Relaxed point defects in MgHg2CdTe4 (I-42m)

Each is one defect in a periodic cell, named by the atoms that it adds and removes. Nearby atoms may have rearranged, and its site needn't be the most stable one. Unless it was free, the lattice is the bulk crystal's, which may come from another functional.

Na in place of one Hg atom (Cd6Hg11Mg6NaTe24, charge -1), relaxed in r2SCAN+rVV10:
48
Lattice="3.2563 -9.7689 -6.4768 3.2563 9.7689 -6.4768 9.7689 -3.2563 6.4768" pbc="T T T"
Hg 6.517 -3.255 -9.722
Na 6.508 3.247 -9.724
Te 4.869 -4.847 -8.057
Te 8.157 -1.639 -8.072
Te 4.821 1.618 -7.981
Cd 6.529 -6.55 -6.502
Mg 9.763 -3.259 -6.49
Cd 6.469 -0.033 -6.456
Te 4.875 -8.203 -4.994
Te 8.14 -4.857 -4.907
Te 14.668 -4.85 -4.886
Te 4.871 -1.714 -4.863
Te 11.379 -1.649 -4.906
Te 8.182 1.626 -4.914
Te 4.863 4.868 -4.899
Hg 6.445 -9.735 -3.297
Hg 6.548 3.256 -3.289
Hg 9.718 -6.523 -3.244
Hg 6.513 -3.299 -3.155
Hg 13.047 -3.211 -3.206
Hg 3.279 -0.031 -3.239
Hg 9.811 0.018 -3.241
Te 11.393 -11.419 -1.554
Te 8.052 -8.113 -1.62
Te 11.375 -4.88 -1.642
Te 1.637 -1.66 -1.605
Te 8.155 -1.585 -1.596
Te 4.948 1.611 -1.631
Te 11.445 1.621 -1.584
Te 8.127 4.898 -1.595
Te 4.939 -4.893 -1.518
Cd 9.72 -9.719 -0.026
Mg 6.537 -6.466 0.03
Mg 12.973 -6.477 -0.039
Cd 9.767 -3.256 0.012
Cd 3.318 -3.247 0.03
Mg 0.03 -0.045 -0.043
Mg 6.525 0 -0.007
Mg 12.991 -0.044 0.034
Cd 9.779 3.253 0.008
Te 11.392 -8.1 1.489
Te 8.148 -4.897 1.639
Te 4.928 -1.581 1.625
Te 8.118 1.613 1.601
Te 11.382 -1.615 1.652
Hg 9.841 -6.561 3.193
Hg 6.525 -3.247 3.241
Hg 9.743 0.005 3.297

Na in place of one Hg atom (Cd6Hg11Mg6NaTe24, charge +1), relaxed in r2SCAN+rVV10:
48
Lattice="3.2563 -9.7689 -6.4768 3.2563 9.7689 -6.4768 9.7689 -3.2563 6.4768" pbc="T T T"
Hg 6.631 -3.142 -10.063
Hg 10.163 -0.294 -9.171
Na 6.468 3.432 -8.855
Te 4.963 -4.709 -8.362
Te 8.057 -1.673 -8.075
Te 4.651 1.435 -7.971
Cd 6.383 -6.374 -6.63
Mg 3.36 -3.346 -6.608
Mg 9.727 -3.283 -6.506
Cd 13.116 -0.167 -6.525
Cd 6.375 -0.07 -6.411
Cd 6.568 6.494 -6.427
Mg 9.754 3.161 -6.332
Te 4.261 -7.466 -5.03
Te 14.641 -4.772 -5.018
Te 4.923 4.774 -4.971
Te 8.121 -4.909 -4.944
Te 11.375 -1.695 -4.922
Te 8.05 1.587 -4.854
Te 4.822 -1.788 -4.827
Hg 9.654 6.382 -3.474
Hg 9.775 -6.514 -3.349
Hg 3.287 0.014 -3.339
Hg 9.792 -0.005 -3.328
Hg 12.927 -3.384 -3.244
Hg 6.657 -3.226 -3.25
Hg 6.452 3.21 -3.147
Hg 12.773 3.691 -2.714
Te 11.303 -11.494 -1.856
Te 11.351 -5.018 -1.561
Te 8.2 -1.553 -1.59
Te 11.438 1.549 -1.601
Te 8.107 4.908 -1.638
Te 4.799 1.6 -1.541
Te 8.267 -8.047 -1.447
Te 1.725 -1.445 -1.413
Te 5.261 -4.681 -1.318
Mg 12.918 -12.818 -0.082
Cd 9.772 3.25 -0.064
Cd 9.802 -3.247 -0.023
Mg 12.972 -0.111 0.041
Mg 6.528 0.028 -0.04
Te 12.008 -8.719 1.388
Te 8.129 1.627 1.531
Te 8.228 -4.991 1.588
Te 4.851 -1.49 1.593
Te 11.337 -1.618 1.652
Hg 9.729 0.058 3.271

One Hg vacancy (Cd8Hg15Mg8Te32), relaxed in r2SCAN+rVV10:
63
Lattice="-13.0252 0 0 0 -13.0252 0 19.5378 19.5378 12.9537" pbc="T T T"
Mg -6.522 -6.52 0.014
Cd -9.781 -3.275 0.019
Cd -3.244 -3.238 0.019
Mg -6.503 0.007 0.014
Cd -9.838 -9.847 0.09
Cd -3.187 -9.691 0.09
Mg -0.062 -6.575 0.078
Mg 0.062 0.063 0.078
Te -8.155 -8.122 1.61
Te -4.876 -4.917 1.612
Te 1.619 -4.934 1.622
Te -8.149 -1.596 1.612
Te -1.619 -1.579 1.622
Te -4.87 1.609 1.61
Te -1.413 -8.327 1.751
Te 1.413 1.814 1.751
Hg -3.126 -6.623 3.102
Hg 3.126 0.111 3.102
Hg -6.513 -3.256 3.238
Hg 0 -3.256 3.242
Hg -6.513 3.256 3.235
Hg 3.145 -6.643 3.375
Hg -3.145 0.131 3.375
Te -1.442 1.843 4.726
Te 1.442 4.669 4.726
Te -1.647 -4.899 4.866
Te 4.852 -4.893 4.865
Te -4.852 -1.62 4.865
Te 1.647 -1.613 4.866
Te 4.835 1.637 4.855
Te -4.835 4.876 4.855
Cd -0.078 0.069 6.387
Mg -3.193 3.194 6.398
Mg 3.193 3.318 6.398
Cd 0.078 6.443 6.387
Mg -3.249 -3.266 6.463
Mg 3.249 -3.247 6.463
Cd 6.494 0.012 6.458
Cd 6.531 6.5 6.458
Te 1.648 1.633 8.046
Te 11.377 4.88 8.046
Te 8.165 1.651 8.056
Te 4.86 4.862 8.056
Te 1.632 8.141 8.056
Te 8.15 8.16 8.083
Te 4.875 11.378 8.083
Te 11.393 11.397 8.056
Hg 6.513 3.256 9.715
Hg 13.025 3.256 9.664
Hg 3.268 6.522 9.712
Hg 9.779 6.501 9.718
Hg 13.025 9.769 9.715
Hg 3.247 13.037 9.718
Hg 9.757 13.015 9.712
Hg 6.513 9.769 9.767
Te 14.634 4.893 11.347
Te 11.417 14.644 11.347
Te 8.118 4.909 11.374
Te 4.889 8.12 11.384
Te 11.397 8.137 11.374
Te 8.136 11.417 11.384
Te 14.653 11.401 11.374
Te 4.907 14.629 11.374
